Relaxed structures from a DFT study of an O vacancy near the interface of amorphous HfO2 on amorphous In3GaZn2O8

They can include metastable forms and reference structures, such as a clean host or a free molecule. Learned potentials proposed many of the starting structures, and made any amorphous part.

A periodic cell (Ga10Hf40In30O159Zn20, charge +2), relaxed in HSE06:
259
Lattice="11 0 0 0 11 0 0 0 26.6804" pbc="T T T"
O 4.34 5.769 0.335
In 1.717 9.235 0.282
O 5.048 0.021 0.543
O 3.482 8.279 0.722
Ga 0.829 4.07 0.753
O 10.501 5.381 0.913
In 9.644 1.817 0.959
Zn 5.054 1.884 1.113
O 0.411 7.772 1.122
O 7.025 5.304 1.425
Zn 6.903 7.391 1.425
O 7.429 9.662 1.468
O 8.858 7.351 1.567
In 9.609 9.394 1.795
In 1.889 0.938 1.949
O 0.588 2.584 1.906
O 0.693 10.206 1.907
O 1.934 5.058 1.973
In 4.842 9.518 1.975
In 3.654 6.521 2.112
Zn 7.205 0.411 2.283
In 8.89 5.27 2.346
O 3.547 2.153 2.433
Zn 5.928 4.136 2.446
Ga 0.731 6.453 2.409
O 9.223 0.409 2.481
O 6.431 2.284 2.514
O 9.162 3.211 2.773
O 5.376 7.626 2.758
O 3.104 10.406 2.934
Zn 3.014 3.816 3.278
O 2.114 7.351 3.28
O 4.594 5.039 3.453
O 5.765 10.709 3.554
O 10.488 5.965 3.659
In 1.523 9.245 3.705
Zn 4.21 0.853 3.834
O 10.247 9.104 3.89
Zn 7.754 2.435 3.961
In 10.983 3.374 3.989
O 7.886 5.648 4.233
O 0.638 1.301 4.296
In 9.926 0.128 4.511
In 5.748 6.597 4.654
In 9.215 7.398 4.658
O 1.833 3.975 4.769
O 7.259 8.107 4.899
O 7.997 0.688 4.954
In 6.618 9.951 5.328
O 3.449 1.329 5.489
O 9.787 3.696 5.639
O 7.052 3.11 5.67
O 3.814 6.918 5.694
Ga 8.076 4.669 5.836
O 1.829 9.295 5.759
In 1.507 1.17 6.225
In 2.572 5.28 6.193
O 6.294 5.518 6.334
O 4.722 9.719 6.347
O 10.643 0.046 6.522
O 9.879 7.934 6.543
Ga 3.334 8.478 6.529
Zn 5.478 3.616 6.828
Ga 4.234 0.423 6.889
In 7.602 1.455 6.943
Zn 0.285 9.186 6.961
O 7.409 10.394 7.218
O 5.537 1.598 7.388
O 3.797 4.253 7.465
O 8.781 5.322 7.451
O 1.002 5.526 7.478
In 10.552 3.992 7.637
O 2.718 0.329 7.911
O 0.825 2.27 7.916
Ga 9.13 7.055 7.923
O 9.055 2.33 8.078
Zn 6.371 6.074 8.135
O 2.816 8.127 8.283
In 10.296 0.606 8.539
O 7.524 7.569 8.745
O 6.31 4.122 8.796
O 0.454 9.783 8.872
Zn 1.437 6.75 8.95
In 6.994 9.656 9.073
Zn 2.157 1.941 9.297
O 10.383 7.043 9.28
Zn 5.377 1.355 9.382
In 4.289 4.499 9.483
In 2.585 9.831 9.501
O 4.999 10.417 9.586
O 7.235 1.345 9.736
In 7.99 3.401 9.733
O 8.999 10.065 9.728
O 10.009 4.276 9.778
O 5.262 6.452 9.794
O 3.958 2.503 9.894
O 2.657 5.693 10.225
Ga 10.474 8.819 10.251
O 10.404 1.212 10.504
O 2.306 0.49 10.733
O 1.257 8.031 10.743
Ga 9.783 5.945 10.771
In 6.983 7.071 10.966
In 3.775 7.243 11.037
In 8.476 0.604 11.179
O 1.627 3.001 11.243
O 7.997 5.29 11.178
O 6.615 9.094 11.186
O 9.133 7.698 11.318
In 10.593 3.068 11.487
O 3.512 9.174 11.525
Ga 5.113 10.153 11.528
Zn 0.731 0.402 11.796
O 8.535 2.716 11.793
In 3.52 1.946 11.92
O 3.989 4.075 12.148
In 2.015 4.867 12.059
O 10.765 9.736 12.117
O 5.361 0.899 12.247
O 10.867 5.292 12.167
O 5.353 6.75 12.517
In 1.271 8.361 12.797
Zn 8.045 4.237 12.901
O 8.068 10.813 13.021
In 9.048 8.85 13.055
O 10.868 1.543 13.166
O 2.555 6.668 13.22
Ga 4.987 5.086 13.25
O 2.538 1.041 13.6
O 5.109 9.858 13.651
O 6.402 4.111 13.82
O 10.616 7.567 13.876
Zn 5.824 8.065 13.936
O 1.271 4.102 13.975
O 7.685 7.765 14.08
Hf 6.264 0.421 14.209
Zn 9.419 1.135 14.315
O 9.264 4.499 14.404
Hf 10.928 5.679 14.366
Zn 3.302 10.382 14.364
Hf 1.229 2.275 14.604
O 2.081 8.829 14.771
O 4.293 5.276 14.988
O 5.181 1.93 15.104
Hf 3.144 6.947 15.258
O 8.013 0.481 15.369
O 10.479 2.267 15.64
Zn 8.221 6.731 15.562
O 4.862 7.967 15.647
Hf 5.819 3.891 15.794
O 1.456 6.03 15.832
O 5.751 10.717 16.137
O 2.424 2.422 16.213
O 9.956 5.926 16.239
O 2.925 10.815 16.279
O 7.504 2.813 16.369
Hf 9.294 3.811 16.434
O 6.915 5.466 16.391
Hf 4.327 1.188 16.86
Hf 1.583 9.426 16.947
O 7.667 7.945 17.048
Hf 5.819 8.905 17.186
Hf 7.826 0.911 17.321
O 4.627 3.36 17.34
O 2.671 7.872 17.371
O 10.864 8.227 17.403
O 0.155 4.073 17.55
O 9.55 10.671 17.613
Hf 0.547 6.261 17.674
Hf 2.068 3.281 17.942
O 9.265 2.066 18.224
O 8.672 4.638 18.176
O 5.972 1.259 18.294
Hf 9.061 8.813 18.339
Hf 7.111 6.011 18.361
O 5.384 7.39 18.46
O 4.518 9.887 18.506
O 7.262 10.04 18.475
O 1.344 10.568 18.556
O 3.38 1.833 18.681
O 2.149 5.177 18.676
O 0.916 2.084 19.091
Hf 10.516 0.539 19.244
O 6.008 4.771 19.289
Hf 5.273 2.967 19.47
Hf 10.055 3.651 19.455
O 10.688 5.843 19.52
O 8.394 7.186 19.484
Hf 3.714 8.122 19.489
O 1.569 7.72 19.802
O 10.044 9.493 19.979
Hf 5.924 10.689 20.025
Hf 2.531 0.654 20.138
O 6.862 2.42 20.508
O 3.67 6.477 20.641
O 4.55 1.014 20.73
O 9.854 1.923 20.688
O 8.712 4.489 20.707
Hf 1.556 5.776 20.657
O 2.76 9.711 20.796
O 5.098 9.014 20.914
O 0.656 0.177 21.019
O 0.515 3.964 21.008
O 4.337 3.664 21.161
Hf 9.308 6.328 21.169
Hf 0.735 9.065 21.217
O 7.36 10.61 21.349
O 2.32 1.918 21.73
O 0.124 6.963 21.873
Hf 7.503 3.477 22.013
Hf 0.331 2.129 22.101
O 8.053 7.597 22.096
Hf 4.412 5.474 22.27
O 6.428 5.197 22.392
O 2.271 5.632 22.541
Hf 3.918 9.143 22.643
Hf 4.175 2.138 22.683
Hf 8.229 9.512 22.667
O 1.98 8.552 22.84
O 10.242 9.38 22.795
O 4.229 0.038 23.137
O 8.869 5.34 23.062
O 6.214 2.345 23.254
O 8.92 2.603 23.268
O 4.808 7.362 23.267
O 0.61 0.67 23.724
O 4.046 4.028 23.651
O 0.445 3.244 23.815
Hf 7.274 6.578 23.813
Hf 1.363 6.858 23.847
O 8.634 10.901 24.239
O 7.293 8.636 24.258
O 3.223 1.816 24.578
Hf 9.733 4.204 24.557
Hf 7.557 1.683 24.679
Hf 10.527 10.237 24.697
O 10.944 5.901 24.911
O 3.769 9.198 24.852
O 6.151 0.188 24.951
O 5.763 5.797 25.002
O 2.825 6.296 25.046
O 0.604 8.496 25.246
Hf 4.141 0.116 25.292
Hf 1.181 1.891 25.271
O 8.039 3.502 25.463
O 8.433 6.234 25.471
Hf 3.852 4.329 25.622
Hf 4.503 7.386 25.61
Hf 7.312 9.882 26.078
O 10.857 0.56 26.193
O 10.596 3.111 26.2
O 9.311 9.143 26.213
O 2.163 3.506 26.286
Zn 6.766 4.67 26.308
O 5.272 3.183 26.409
Hf 10.036 7.104 26.369
O 2.383 0.285 26.515
O 6.062 8.293 26.548
O 7.97 0.957 26.625

A periodic cell (Ga10Hf40In30O159Zn20), relaxed in HSE06:
259
Lattice="11 0 0 0 11 0 0 0 26.6804" pbc="T T T"
O 4.333 5.776 0.325
In 1.712 9.238 0.27
O 5.035 0.028 0.535
O 3.475 8.283 0.715
Ga 0.825 4.071 0.753
O 10.502 5.388 0.915
In 9.634 1.82 0.956
Zn 5.059 1.886 1.116
O 0.403 7.779 1.114
O 7.027 5.305 1.424
Zn 6.896 7.393 1.421
O 7.425 9.671 1.464
O 8.85 7.353 1.552
In 9.604 9.395 1.794
In 1.892 0.942 1.944
O 0.59 2.585 1.906
O 0.692 10.21 1.899
O 1.934 5.06 1.969
In 4.842 9.521 1.964
In 3.657 6.523 2.107
Zn 7.21 0.411 2.308
O 3.55 2.156 2.438
In 8.891 5.279 2.355
Ga 0.73 6.458 2.401
O 9.227 0.411 2.481
O 6.444 2.289 2.512
Zn 5.937 4.137 2.454
O 9.169 3.217 2.774
O 5.374 7.628 2.754
O 3.102 10.409 2.926
Zn 3.021 3.819 3.291
O 2.113 7.363 3.258
O 4.601 5.043 3.447
O 5.76 10.71 3.548
O 10.485 5.987 3.654
In 1.516 9.251 3.7
Zn 4.201 0.845 3.851
O 10.24 9.106 3.883
Zn 7.762 2.451 3.977
In 10.996 3.368 4.005
O 7.886 5.646 4.239
O 0.645 1.297 4.301
In 9.926 0.128 4.525
In 5.753 6.598 4.67
In 9.219 7.4 4.682
O 1.841 4.007 4.771
O 7.994 0.692 4.947
O 7.261 8.118 4.864
In 6.613 9.954 5.333
O 3.451 1.339 5.498
O 9.8 3.707 5.64
O 7.062 3.116 5.684
O 3.817 6.925 5.674
O 1.825 9.291 5.742
Ga 8.084 4.676 5.857
In 1.507 1.155 6.25
In 2.591 5.282 6.235
O 4.715 9.736 6.314
O 6.314 5.539 6.36
O 10.637 0.039 6.525
Ga 3.337 8.486 6.52
O 9.889 7.936 6.554
Ga 4.233 0.43 6.913
Zn 5.502 3.619 6.879
In 7.603 1.442 6.963
Zn 0.307 9.178 6.986
O 7.414 10.377 7.21
O 5.546 1.594 7.394
O 8.812 5.337 7.446
O 3.83 4.284 7.502
O 1.014 5.55 7.496
In 10.57 4 7.663
O 2.704 0.312 7.898
O 0.842 2.284 7.906
Ga 9.145 7.067 7.953
O 9.07 2.328 8.061
Zn 6.395 6.074 8.185
O 2.828 8.137 8.258
In 10.282 0.576 8.56
O 6.346 4.093 8.798
O 7.544 7.582 8.753
O 0.466 9.773 8.866
Zn 1.467 6.761 8.995
In 7.01 9.694 9.103
Zn 2.139 1.968 9.339
O 10.386 7.046 9.313
Zn 5.418 1.339 9.419
In 4.322 4.488 9.549
In 2.599 9.821 9.523
O 4.956 10.418 9.576
O 7.287 1.224 9.702
In 8.023 3.366 9.731
O 9.026 10.051 9.742
O 10.027 4.277 9.777
O 5.318 6.416 9.85
O 3.995 2.483 9.882
O 2.7 5.715 10.24
Ga 10.482 8.825 10.29
O 10.421 1.213 10.49
O 2.312 0.486 10.733
O 1.312 8.041 10.704
Ga 9.798 5.952 10.808
In 7.059 7.092 11.033
O 1.681 3.036 11.137
In 3.843 7.234 11.098
O 6.556 9.067 11.116
O 8.03 5.29 11.198
In 8.531 0.597 11.259
O 9.177 7.716 11.409
In 10.625 3.063 11.502
Ga 5.127 10.165 11.547
O 3.531 9.17 11.58
O 8.508 2.711 11.715
Zn 0.755 0.426 11.848
In 3.546 1.941 11.92
O 4.053 4.089 12.104
In 2.05 4.846 12.069
O 10.832 9.727 12.073
O 5.392 0.905 12.23
O 10.893 5.252 12.164
O 5.423 6.77 12.558
In 1.355 8.366 12.767
Zn 8.08 4.171 12.905
O 7.944 10.672 12.965
O 10.918 1.665 13.076
O 2.626 6.633 13.181
In 9.206 8.91 13.229
Ga 5.012 5.103 13.251
O 2.601 1.023 13.587
O 5.198 9.87 13.683
O 6.426 4.114 13.807
O 10.747 7.5 13.85
O 1.3 4.042 13.969
Zn 5.91 8.079 13.979
O 7.768 7.745 14.104
Hf 6.409 0.4 14.211
Zn 3.37 10.386 14.33
O 9.287 4.45 14.409
Hf 10.968 5.613 14.36
Hf 1.152 2.17 14.564
O 2.218 8.791 14.686
O 4.317 5.279 14.982
O 5.226 1.924 15.094
Hf 3.148 6.967 15.277
Zn 10.122 0.116 15.371
O 8.124 0.39 15.418
Zn 8.262 6.702 15.585
O 4.885 7.966 15.664
O 10.531 2.219 15.759
Hf 5.819 3.885 15.763
O 1.484 5.954 15.818
O 2.462 2.39 16.191
O 9.986 5.906 16.227
O 5.83 10.752 16.187
O 2.991 10.763 16.28
O 7.493 2.79 16.369
Hf 9.312 3.738 16.401
O 6.902 5.463 16.384
Hf 4.314 1.217 16.813
Hf 1.451 9.554 16.779
O 7.643 7.924 17.075
Hf 5.809 8.909 17.197
Hf 7.753 0.892 17.299
O 4.65 3.376 17.337
O 2.501 7.858 17.282
O 10.791 8.22 17.441
O 0.141 4.089 17.572
Hf 0.59 6.324 17.637
O 9.48 10.669 17.647
Hf 2.028 3.278 17.881
O 9.241 2.058 18.233
O 8.651 4.621 18.155
O 5.916 1.255 18.313
Hf 7.096 5.982 18.344
O 5.321 7.375 18.442
Hf 9.032 8.786 18.361
O 4.491 9.872 18.519
O 7.222 10.017 18.52
O 1.283 10.604 18.485
O 3.352 1.864 18.668
O 2.16 5.162 18.687
O 0.891 2.098 19.099
Hf 10.478 0.555 19.232
O 5.992 4.773 19.319
Hf 5.232 2.971 19.442
Hf 10.038 3.66 19.422
Hf 3.658 8.132 19.436
O 10.683 5.85 19.509
O 8.359 7.164 19.497
O 1.537 7.715 19.791
O 10.006 9.49 20.005
Hf 5.888 10.694 20.02
Hf 2.49 0.669 20.094
O 6.817 2.405 20.508
Hf 1.539 5.767 20.629
O 3.646 6.508 20.646
O 4.503 1.023 20.722
O 9.823 1.932 20.694
O 8.693 4.488 20.701
O 2.72 9.721 20.766
O 5.061 9.013 20.907
O 0.63 0.183 21.001
O 0.479 3.975 21.023
Hf 9.305 6.32 21.148
O 4.306 3.672 21.156
Hf 0.711 9.068 21.197
O 7.304 10.612 21.381
O 2.294 1.92 21.716
O 0.109 6.966 21.878
Hf 7.479 3.468 21.986
Hf 0.309 2.141 22.078
O 8.049 7.594 22.096
Hf 4.395 5.477 22.242
O 6.413 5.195 22.39
O 2.257 5.626 22.53
Hf 3.898 9.143 22.613
Hf 4.148 2.139 22.657
Hf 8.214 9.509 22.659
O 1.963 8.556 22.83
O 10.23 9.387 22.798
O 4.21 0.036 23.127
O 8.863 5.344 23.061
O 6.19 2.347 23.253
O 8.892 2.606 23.265
O 4.79 7.367 23.268
O 4.033 4.035 23.643
O 0.596 0.673 23.719
O 0.419 3.243 23.813
Hf 7.27 6.573 23.799
Hf 1.349 6.856 23.82
O 8.618 10.901 24.239
O 7.287 8.633 24.258
Hf 9.714 4.209 24.549
O 3.203 1.818 24.565
Hf 7.539 1.69 24.666
Hf 10.515 10.241 24.688
O 3.752 9.204 24.848
O 6.138 0.187 24.945
O 10.938 5.902 24.906
O 5.759 5.803 25
O 2.814 6.302 25.038
O 0.592 8.5 25.241
Hf 4.128 0.12 25.276
Hf 1.164 1.897 25.26
O 8.026 3.503 25.466
O 8.428 6.231 25.467
Hf 3.842 4.337 25.609
Hf 4.493 7.392 25.592
Hf 7.304 9.89 26.073
O 10.845 0.568 26.188
O 10.585 3.12 26.204
O 9.302 9.147 26.211
O 2.153 3.512 26.275
Zn 6.754 4.675 26.307
O 5.258 3.188 26.407
Hf 10.03 7.107 26.36
O 2.373 0.291 26.509
O 6.049 8.303 26.548
O 7.96 0.962 26.617

A periodic cell (Ga10Hf40In30O159Zn20, charge +1, net moment 1 μB), relaxed in HSE06:
259
Lattice="11 0 0 0 11 0 0 0 26.6804" pbc="T T T"
O 4.339 5.745 0.332
In 1.725 9.228 0.299
O 5.054 10.996 0.543
O 3.49 8.261 0.724
Ga 0.83 4.058 0.755
O 10.497 5.361 0.9
In 9.642 1.804 0.964
Zn 5.055 1.867 1.108
O 0.428 7.742 1.119
O 7.014 5.289 1.428
Zn 6.91 7.383 1.432
O 7.442 9.639 1.467
O 8.868 7.334 1.562
In 9.626 9.375 1.81
O 0.576 2.574 1.896
O 0.708 10.174 1.926
In 1.866 0.925 2.013
O 1.933 5.033 1.99
In 4.837 9.503 1.99
In 3.664 6.493 2.114
Zn 7.22 0.38 2.304
In 8.888 5.258 2.336
O 3.543 2.143 2.421
Ga 0.743 6.441 2.421
O 9.236 0.389 2.486
O 6.42 2.254 2.521
Zn 5.941 4.114 2.477
O 9.149 3.197 2.759
O 5.382 7.607 2.759
O 3.114 10.39 2.969
Zn 3.014 3.789 3.309
O 2.132 7.329 3.291
O 4.59 5.019 3.465
O 5.784 10.679 3.562
O 10.501 5.919 3.661
Zn 4.257 0.862 3.811
In 1.554 9.218 3.769
O 10.274 9.078 3.903
Zn 7.765 2.402 3.959
In 10.966 3.396 3.981
O 7.886 5.636 4.219
O 0.66 1.311 4.267
In 9.96 0.113 4.524
In 5.753 6.584 4.661
In 9.229 7.378 4.675
O 1.833 3.91 4.819
O 7.264 8.081 4.924
O 8.023 0.664 4.963
O 3.485 1.377 5.449
In 6.64 9.933 5.351
O 9.774 3.686 5.646
O 7.049 3.084 5.655
Ga 8.064 4.654 5.822
O 3.85 6.89 5.762
O 1.863 9.173 5.834
In 1.528 1.342 6.206
In 2.58 5.258 6.214
O 6.287 5.473 6.324
O 4.732 9.725 6.372
O 10.712 0.09 6.532
O 9.869 7.981 6.551
Ga 3.392 8.444 6.606
Ga 4.24 0.449 6.842
Zn 5.469 3.59 6.813
In 7.615 1.45 6.945
Zn 0.291 9.216 6.971
O 7.423 10.391 7.242
O 5.55 1.586 7.402
O 8.765 5.363 7.423
O 0.974 5.561 7.446
O 3.784 4.197 7.476
In 10.515 4.024 7.648
O 2.716 0.427 7.855
O 0.825 2.344 7.938
Ga 9.095 7.102 7.915
O 9.049 2.33 8.102
Zn 6.436 6.04 8.121
O 2.955 8.137 8.442
In 10.322 0.619 8.547
O 7.502 7.592 8.749
O 6.337 4.089 8.788
O 0.507 9.78 8.898
Zn 1.324 6.687 8.975
In 7.005 9.682 9.104
O 10.33 7.054 9.28
Zn 5.369 1.328 9.387
Zn 2.116 2.088 9.365
In 2.618 10.015 9.425
In 4.332 4.469 9.487
O 4.912 10.402 9.618
O 5.298 6.418 9.743
O 9.041 10.061 9.736
O 7.227 1.282 9.757
In 7.99 3.372 9.763
O 9.993 4.293 9.79
O 3.979 2.494 9.923
O 2.666 5.649 10.15
Ga 10.495 8.807 10.267
O 10.42 1.237 10.512
In 3.682 7.426 10.5
O 2.304 0.555 10.752
Ga 9.754 5.959 10.794
O 1.224 7.871 10.751
In 6.939 7.077 11.014
In 8.504 0.592 11.194
O 1.633 3.052 11.222
O 7.975 5.296 11.194
O 6.578 9.117 11.169
O 9.111 7.707 11.339
In 10.602 3.097 11.517
O 3.436 9.138 11.568
Ga 5.056 10.129 11.574
Zn 0.732 0.405 11.807
O 8.539 2.713 11.809
In 3.536 1.973 11.954
In 2.045 4.93 12.031
O 10.826 9.71 12.092
O 3.989 4.084 12.163
O 10.866 5.296 12.169
O 5.357 0.887 12.269
O 5.323 6.782 12.494
In 1.361 8.359 12.774
Zn 8.073 4.258 12.917
O 8.101 10.803 13.037
In 9.097 8.84 13.082
O 10.87 1.534 13.176
Ga 5.003 5.131 13.221
O 2.34 6.572 13.401
O 2.545 1.04 13.615
O 5.098 9.847 13.654
O 6.411 4.13 13.801
O 10.654 7.603 13.901
Zn 5.807 8.038 13.923
O 1.272 4.067 13.953
O 7.686 7.801 14.101
Hf 6.271 0.405 14.21
Zn 9.419 1.124 14.328
O 9.309 4.548 14.401
Hf 0.018 5.716 14.364
Zn 3.306 10.381 14.392
Hf 1.229 2.268 14.616
O 2.102 8.828 14.815
O 4.324 5.285 14.985
O 5.207 1.932 15.097
Hf 3.142 6.92 15.304
O 8.012 0.467 15.384
Zn 8.258 6.737 15.546
O 10.471 2.271 15.651
O 4.869 7.962 15.656
Hf 5.841 3.901 15.769
O 1.498 5.956 15.921
O 5.732 10.71 16.132
O 2.438 2.444 16.218
O 9.995 5.949 16.243
O 2.921 10.84 16.301
O 7.535 2.82 16.356
Hf 9.313 3.842 16.414
O 6.955 5.462 16.379
Hf 4.339 1.209 16.854
Hf 1.596 9.426 16.948
O 7.677 7.938 17.055
Hf 5.827 8.899 17.179
Hf 7.841 0.924 17.328
O 4.667 3.36 17.329
O 2.681 7.875 17.398
O 10.876 8.234 17.416
O 0.149 4.066 17.572
O 9.565 10.67 17.616
Hf 0.546 6.269 17.704
Hf 2.058 3.284 17.95
O 8.685 4.638 18.175
O 5.981 1.26 18.291
O 9.264 2.053 18.258
Hf 9.065 8.816 18.34
Hf 7.129 6.01 18.351
O 5.392 7.385 18.459
O 4.53 9.878 18.513
O 7.272 10.044 18.472
O 1.351 10.566 18.566
O 3.389 1.849 18.685
O 2.156 5.163 18.707
O 0.921 2.075 19.1
Hf 10.521 0.531 19.256
O 6.02 4.776 19.286
Hf 5.284 2.973 19.463
Hf 10.055 3.64 19.462
O 10.691 5.828 19.542
O 8.408 7.182 19.485
Hf 3.722 8.114 19.488
O 1.565 7.705 19.807
O 10.046 9.489 19.986
Hf 5.93 10.683 20.022
Hf 2.539 0.648 20.132
O 6.867 2.417 20.508
O 4.557 1.004 20.727
O 9.862 1.912 20.707
O 8.71 4.482 20.708
Hf 1.559 5.763 20.672
O 3.676 6.477 20.652
O 2.768 9.7 20.793
O 5.109 9.008 20.918
O 0.669 0.166 21.026
O 0.518 3.953 21.02
O 4.346 3.659 21.159
Hf 9.312 6.317 21.177
Hf 0.742 9.057 21.22
O 7.367 10.602 21.348
O 2.33 1.909 21.728
O 0.127 6.952 21.886
Hf 7.509 3.467 22.019
Hf 0.343 2.118 22.111
O 8.057 7.587 22.099
Hf 4.42 5.465 22.273
O 6.434 5.186 22.396
O 2.28 5.622 22.55
Hf 3.928 9.132 22.643
Hf 4.182 2.127 22.682
Hf 8.236 9.504 22.667
O 1.989 8.543 22.84
O 10.249 9.37 22.797
O 4.23 0.027 23.137
O 8.872 5.326 23.064
O 6.219 2.332 23.252
O 8.923 2.592 23.275
O 4.82 7.352 23.269
O 4.051 4.015 23.647
O 0.619 0.657 23.732
O 0.453 3.23 23.82
Hf 7.278 6.569 23.819
Hf 1.368 6.852 23.854
O 8.641 10.892 24.237
O 7.301 8.629 24.256
O 3.229 1.807 24.579
Hf 9.74 4.188 24.562
Hf 7.558 1.671 24.684
Hf 10.532 10.222 24.705
O 10.949 5.889 24.907
O 3.78 9.184 24.851
O 6.154 0.175 24.951
O 5.767 5.78 25.003
O 2.832 6.284 25.045
Hf 4.142 0.102 25.298
Hf 1.188 1.87 25.287
O 0.614 8.484 25.25
O 8.04 3.493 25.465
O 8.439 6.226 25.469
Hf 3.855 4.309 25.619
Hf 4.508 7.371 25.616
Hf 7.316 9.869 26.083
O 10.86 0.538 26.2
O 10.597 3.089 26.193
O 9.316 9.127 26.21
O 2.161 3.502 26.281
Zn 6.761 4.651 26.315
O 5.276 3.154 26.39
Hf 10.043 7.091 26.37
O 2.387 0.276 26.518
O 6.076 8.27 26.539
O 7.973 0.942 26.622
